Relaxed structures: Zn5STe4

In Zn5STe4, one Te atom in 12 (site 2 of 2) was replaced by P, Cl or I. All runs used one cell of 30 atoms, in which the atoms and the lattice relaxed.

Zn5STe4 (Cm), relaxed in r2SCAN+rVV10:
{"group": "Cm", "cell": {"a": 7.251, "b": 21.061, "c": 4.204, "beta": 125.42}, "sites": [["S", "2a", 0.2911, 0.5, 0.2911], ["Te", "4b", 0.2877, 0.0953, 0.2877], ["Te", "4b", 0.29, 0.3048, 0.29], ["Zn", "2a", 0.4983, 0.5, 0.9983], ["Zn", "4b", 0.0506, 0.2007, 0.0506], ["Zn", "4b", 0.0519, 0.4113, 0.0518]]}

Zn5STe4 (Cm), relaxed in HSE06:
{"group": "Cm", "cell": {"a": 7.332, "b": 21.273, "c": 4.247, "beta": 125.38}, "sites": [["S", "2a", 0.2903, 0.5, 0.2903], ["Te", "4b", 0.2879, 0.0954, 0.2879], ["Te", "4b", 0.2901, 0.3046, 0.2901], ["Zn", "2a", 0.0001, 0, 0], ["Zn", "4b", 0.0499, 0.2006, 0.0499], ["Zn", "4b", 0.0519, 0.4111, 0.0518]]}

P substituting for Te (site 2 of 2) in Zn5STe4 (Cm), 1 in 12, relaxed in r2SCAN:
30
Lattice="-4.1881 -0.0025 5.9187 8.3366 -0.0101 5.8906 -2.1003 10.4854 2.9504" pbc="T T T"
Zn 2.098 1.867 2.634
Te -0.006 2.003 4.207
Te 4.174 2.059 4.225
Te 0.03 6.382 4.18
Zn 4.128 4.457 5.451
Zn -0.005 4.213 5.627
Zn -0.01 8.615 5.613
Te 6.207 4.101 7.101
Te 2.1 8.435 7.149
Te -2.086 4.137 7.198
Te 2.11 4.133 7.157
Te -2.093 8.437 7.19
Zn 2.051 1.848 8.525
Zn 6.231 1.863 8.524
Zn 6.243 6.273 8.534
Zn -1.884 6.281 8.742
Zn 1.813 6.279 8.692
Zn 2.041 10.472 8.828
Zn 6.223 10.459 8.842
Zn -2.099 10.467 8.865
Te 4.154 1.997 10.118
P -0.011 6.377 10.102
Te 4.118 6.373 10.066
S -0.028 10.427 10.104
S -4.203 10.473 10.1
S 4.146 10.462 10.088
Zn -0.054 8.357 11.327
Zn 4.15 4.223 11.526
Zn 4.143 8.585 11.506
Te 2.018 8.46 13.027

P substituting for Te (site 2 of 2) in Zn5STe4 (Cm), 1 in 12, relaxed in PBEsol:
30
Lattice="-4.1548 -0.0027 5.8756 8.2656 -0.0084 5.8444 -2.0821 10.4056 2.9296" pbc="T T T"
Zn 2.081 1.849 2.614
Te -0.006 1.989 4.176
Te 4.14 2.046 4.197
Te 0.03 6.338 4.15
Zn 4.091 4.423 5.408
Zn -0.005 4.184 5.588
Zn -0.009 8.552 5.573
Te 6.149 4.066 7.044
Te -2.072 4.103 7.147
Te 2.097 4.099 7.107
Te -2.077 8.37 7.138
Te 2.087 8.37 7.097
Zn 2.031 1.831 8.462
Zn 6.176 1.848 8.457
Zn 6.19 6.224 8.467
Zn 1.798 6.23 8.622
Zn -1.873 6.231 8.673
Zn -2.083 10.388 8.802
Zn 2.026 10.393 8.767
Zn 6.172 10.381 8.78
Te 4.117 1.983 10.043
P -0.013 6.335 10.028
Te 4.078 6.331 9.987
S -0.027 10.348 10.027
S -4.167 10.393 10.022
S 4.111 10.383 10.007
Zn -0.057 8.304 11.244
Zn 4.113 4.196 11.435
Zn 4.106 8.524 11.42
Te 1.996 8.399 12.929

P substituting for Te (site 2 of 2) in Zn5STe4 (Cm), 1 in 12, relaxed in r2SCAN+rVV10:
30
Lattice="-4.1661 -0.0025 5.8884 8.2903 -0.005 5.8587 -2.085 10.4361 2.9382" pbc="T T T"
Zn 2.087 1.857 2.62
Te -0.006 1.994 4.186
Te 4.151 2.052 4.206
Te 0.031 6.356 4.161
Zn 4.105 4.437 5.421
Zn -0.004 4.196 5.598
Zn -0.006 8.576 5.587
Te 2.101 4.114 7.123
Te 6.172 4.084 7.063
Te 2.094 8.4 7.115
Te -2.076 4.117 7.162
Te -2.079 8.397 7.157
Zn 2.039 1.841 8.482
Zn 6.195 1.858 8.477
Zn 6.21 6.247 8.487
Zn 1.805 6.252 8.644
Zn -1.874 6.25 8.695
Zn -2.086 10.419 8.826
Zn 2.034 10.426 8.791
Zn 6.193 10.414 8.802
Te 4.095 6.352 10.013
S -4.176 10.425 10.047
S 4.127 10.418 10.035
Te 4.131 1.993 10.066
P -0.01 6.354 10.052
S -0.024 10.381 10.053
Zn -0.052 8.325 11.27
Zn 4.123 8.551 11.449
Zn 4.128 4.21 11.462
Te 2.008 8.428 12.962

P substituting for Te (site 2 of 2) in Zn5STe4 (Cm), 1 in 12, relaxed in HSE06:
30
Lattice="-4.1694 -0.0033 5.9774 8.3388 -0.0023 5.977 -2.0838 10.5583 2.9834" pbc="T T T"
Zn 2.108 1.88 2.667
Te 0.042 6.43 4.237
Te 0.002 2.017 4.258
Te 4.173 2.078 4.29
Zn 4.147 4.488 5.522
Zn 0.02 4.241 5.68
Zn 0.016 8.679 5.673
Zn 4.153 -0.003 5.952
Te 6.211 4.134 7.209
Te -2.068 4.162 7.276
Te 2.119 4.159 7.256
Te -2.071 8.501 7.273
Te 2.113 8.502 7.251
Zn 2.069 1.857 8.631
Zn 6.243 1.881 8.637
Zn 6.264 6.324 8.638
Zn -1.847 6.325 8.811
Zn 1.836 6.326 8.782
Zn -2.064 10.543 8.959
Zn 6.245 10.543 8.96
P 0.002 6.427 10.233
Te 4.132 6.428 10.203
S -4.167 10.549 10.213
S 0 10.504 10.228
S 4.168 10.545 10.222
Te 4.165 2.018 10.25
Zn -0.017 8.423 11.462
Zn 4.171 8.654 11.648
Zn 4.176 4.258 11.658
Te 2.045 8.53 13.198

Cl substituting for Te (site 2 of 2) in Zn5STe4 (Cm), 1 in 12, relaxed in r2SCAN:
30
Lattice="-4.2602 0.015 5.9371 8.4669 0.016 5.8992 -2.1295 10.6072 2.9958" pbc="T T T"
Zn -0.007 0 0.046
Zn 2.109 1.865 2.655
Te -0.018 2.017 4.199
Te 4.248 2.016 4.18
Te 0.018 6.464 4.211
Zn -0.028 4.24 5.6
Zn 4.222 4.239 5.56
Zn -0.026 8.731 5.617
Zn -0.044 0.026 5.974
Zn 4.24 0.035 5.987
Te 2.111 4.203 7.117
Te 6.325 4.192 7.117
S 2.089 0.041 7.153
Te -2.113 4.146 7.184
Te -2.098 8.587 7.243
Te 2.056 8.595 7.235
Zn 2.108 1.948 8.549
Zn 6.321 1.918 8.544
Zn -2.147 6.339 8.591
Zn 2.092 6.349 8.606
Zn 6.316 6.361 8.596
Cl -0.029 6.272 10.023
Te 4.216 2.044 10.127
Te 4.193 6.482 10.156
S -4.273 10.621 10.163
S 4.229 10.622 10.156
Zn 4.218 4.26 11.556
Zn 4.235 8.748 11.569
Zn -0.064 9.03 11.771
Te 2.094 8.602 13.116

Cl substituting for Te (site 2 of 2) in Zn5STe4 (Cm), 1 in 12, relaxed in PBEsol:
30
Lattice="-4.2265 0.0122 5.8968 8.3908 0.0135 5.8527 -2.1124 10.5146 2.9709" pbc="T T T"
Zn 2.088 1.843 2.633
Zn -2.124 10.513 3.01
Te 4.209 2.001 4.149
Te -0.021 1.998 4.168
Te 0.016 6.411 4.184
Zn 4.177 4.221 5.512
Zn -0.03 4.204 5.562
Zn -0.03 8.66 5.573
Zn -0.046 0.024 5.928
Zn 4.203 0.032 5.932
S 2.074 0.028 7.089
Te -2.095 4.105 7.14
Te 6.267 4.147 7.061
Te 2.088 4.155 7.074
Te -2.083 8.512 7.189
Te 2.036 8.517 7.175
Zn 2.086 1.911 8.486
Zn 6.259 1.896 8.477
Zn -2.121 6.284 8.541
Zn 6.26 6.298 8.528
Zn 2.051 6.291 8.553
Cl -0.036 6.263 9.978
Te 4.176 2.023 10.054
Te 4.154 6.426 10.078
S -4.244 10.526 10.077
S 4.187 10.524 10.071
Zn 4.179 4.226 11.472
Zn 4.194 8.667 11.481
Zn -0.066 8.9 11.651
Te 2.075 8.52 13.019

Cl substituting for Te (site 2 of 2) in Zn5STe4 (Cm), 1 in 12, relaxed in r2SCAN+rVV10:
30
Lattice="-4.2375 0.0094 5.8927 8.4327 0.009 5.8629 -2.1193 10.5277 2.9629" pbc="T T T"
Zn 2.101 1.848 2.638
Zn -2.131 10.518 3.005
Te -0.019 2 4.169
Te 4.23 2.008 4.153
Te 0.015 6.42 4.178
Zn 4.202 4.227 5.527
Zn -0.024 4.211 5.56
Zn -0.022 8.67 5.573
Zn -0.036 0.025 5.939
Zn 4.228 0.028 5.941
S 2.086 0.014 7.093
Te -2.097 4.116 7.139
Te 6.302 4.148 7.067
Te 2.099 4.163 7.078
Te -2.087 8.525 7.182
Te 2.06 8.523 7.163
Zn 2.105 1.904 8.49
Zn 6.297 1.891 8.485
Zn -2.122 6.299 8.54
Zn 6.296 6.305 8.531
Zn 2.078 6.306 8.554
Cl -0.026 6.3 9.997
Te 4.203 2.014 10.057
Te 4.182 6.426 10.081
S -4.251 10.536 10.069
S 4.214 10.529 10.067
Zn 4.212 4.221 11.476
Zn 4.221 8.672 11.487
Zn -0.056 8.841 11.599
Te 2.081 8.52 13.005

Cl substituting for Te (site 2 of 2) in Zn5STe4 (Cm), 1 in 12, relaxed in HSE06:
30
Lattice="-4.2738 0.0239 5.9711 8.5377 0.0228 5.9645 -2.1379 10.6804 3.0276" pbc="T T T"
Zn 0.001 0.005 0.064
Zn 2.133 1.885 2.688
Te -0.013 2.035 4.234
Te 4.286 2.027 4.224
Te 0.022 6.508 4.246
Zn -0.017 4.271 5.641
Zn 4.28 4.253 5.611
Zn -0.015 8.788 5.671
Zn -0.03 0.035 6.029
Zn 4.284 0.044 6.069
S -2.137 0.028 7.229
S 6.419 0.031 7.238
S 2.106 0.061 7.228
Te -2.119 4.182 7.227
Te 2.143 4.243 7.16
Te 6.381 4.238 7.191
Te -2.104 8.657 7.302
Te 2.072 8.666 7.319
Zn 6.385 1.948 8.63
Zn 2.148 1.987 8.622
Zn -2.151 6.388 8.637
Zn 2.162 6.392 8.659
Zn 6.378 6.419 8.684
Cl 0.007 6.254 10.048
Te 4.263 2.071 10.218
Te 4.242 6.534 10.252
Zn 4.272 4.296 11.653
Zn 4.288 8.821 11.677
Zn -0.038 9.142 11.912
Te 2.138 8.69 13.245

I substituting for Te (site 2 of 2) in Zn5STe4 (Cm), 1 in 12, relaxed in r2SCAN:
30
Lattice="-4.2941 0.0041 5.9635 8.5406 0.0041 5.9299 -2.1471 10.6255 2.9891" pbc="T T T"
Zn -0.001 0.007 0.075
Zn 2.11 1.873 2.671
Te -0.011 2.005 4.231
Te 4.273 1.974 4.192
Te -0.015 6.474 4.219
Zn -0.035 4.242 5.608
Zn -0.031 8.749 5.626
Zn 4.27 4.075 5.72
Zn -0.041 0.019 6.039
Zn 4.275 0.011 6.042
S -2.163 0.009 7.208
S 2.117 0.025 7.191
S 6.413 0.01 7.187
Te -2.145 4.134 7.182
Te 2.099 4.156 7.165
Te 6.421 4.165 7.18
Te -2.143 8.638 7.22
Te 2.097 8.63 7.214
Zn -2.33 6.371 8.491
Zn 2.284 6.374 8.513
Zn 2.128 1.902 8.62
Zn 6.395 1.887 8.61
Zn 6.377 6.376 8.616
Te 4.257 2.012 10.166
I -0.024 6.456 10.161
Te 4.267 6.477 10.189
Zn 4.249 4.231 11.577
Zn 4.254 8.769 11.592
Zn -0.031 8.969 11.761
Te 2.125 8.616 13.17

I substituting for Te (site 2 of 2) in Zn5STe4 (Cm), 1 in 12, relaxed in PBEsol:
30
Lattice="-4.2602 0.0041 5.9272 8.4497 0.0042 5.8769 -2.1301 10.5471 2.971" pbc="T T T"
Zn -0.006 0.006 0.064
Zn 2.086 1.855 2.647
Te -0.015 1.99 4.202
Te 4.228 1.959 4.16
Te -0.017 6.431 4.197
Zn -0.042 4.213 5.57
Zn -0.037 8.689 5.587
Zn 4.215 4.066 5.662
Zn -0.049 0.02 5.987
Zn 4.224 0.013 5.982
S 2.091 0.022 7.127
S 6.339 0.01 7.124
Te -2.128 4.1 7.141
Te 2.069 4.118 7.12
Te 6.35 4.132 7.124
S -2.151 0.008 7.151
Te -2.127 8.577 7.176
Te 2.067 8.569 7.166
Zn -2.304 6.323 8.448
Zn 6.318 1.873 8.538
Zn 2.227 6.324 8.464
Zn 6.304 6.325 8.547
Zn 2.094 1.879 8.553
Te 4.204 1.998 10.093
I -0.035 6.419 10.101
Te 4.213 6.433 10.116
Zn 4.194 4.206 11.494
Zn 4.197 8.704 11.507
Zn -0.051 8.881 11.658
Te 2.089 8.552 13.077

I substituting for Te (site 2 of 2) in Zn5STe4 (Cm), 1 in 12, relaxed in r2SCAN+rVV10:
30
Lattice="-4.2763 0.0038 5.9178 8.5088 0.0038 5.887 -2.1382 10.567 2.9657" pbc="T T T"
Zn -0.002 0.005 0.08
Zn 2.102 1.859 2.653
Te -0.013 1.991 4.198
Te 4.258 1.961 4.159
Te -0.016 6.442 4.188
Zn -0.034 4.219 5.564
Zn -0.029 8.704 5.586
Zn 4.255 4.061 5.671
Zn -0.039 0.02 6.004
Zn 4.263 0.012 6.005
S -2.155 0.008 7.146
S 2.111 0.022 7.126
S 6.391 0.01 7.127
Te -2.135 4.108 7.129
Te 2.091 4.13 7.112
Te 6.397 4.139 7.126
Te -2.133 8.594 7.167
Te 2.089 8.584 7.16
Zn -2.313 6.335 8.431
Zn 6.37 1.875 8.545
Zn 2.274 6.338 8.453
Zn 6.353 6.339 8.55
Zn 2.123 1.886 8.554
Te 4.243 1.997 10.09
I -0.022 6.428 10.088
Te 4.253 6.444 10.116
Zn 4.236 4.207 11.489
Zn 4.241 8.723 11.509
Zn -0.029 8.912 11.666
Te 2.118 8.568 13.07

I substituting for Te (site 2 of 2) in Zn5STe4 (Cm), 1 in 12, relaxed in HSE06:
30
Lattice="-4.3014 0.0056 5.9965 8.5952 0.0055 5.9916 -2.1508 10.6961 3.0082" pbc="T T T"
Zn 0.003 0.008 0.077
Zn 2.13 1.891 2.695
Te 4.3 1.989 4.238
Te -0.01 6.512 4.248
Te -0.005 2.02 4.264
Zn -0.02 4.269 5.646
Zn -0.016 8.802 5.667
Zn 4.309 4.098 5.773
Zn -0.027 0.021 6.084
Zn 4.311 0.012 6.101
Te -2.145 4.169 7.225
Te 2.123 4.191 7.22
Te 6.465 4.201 7.247
S -2.158 0.011 7.263
S 2.138 0.028 7.255
S 6.458 0.014 7.259
Te -2.142 8.697 7.27
Te 2.119 8.689 7.277
Zn -2.324 6.417 8.542
Zn 2.33 6.42 8.573
Zn 2.161 1.922 8.687
Zn 6.447 1.907 8.684
Zn 6.429 6.424 8.69
I -0.003 6.483 10.227
Te 4.299 2.027 10.252
Te 4.308 6.517 10.271
Zn 4.296 4.257 11.666
Zn 4.301 8.827 11.683
Zn -0.003 9.024 11.845
Te 2.162 8.68 13.275
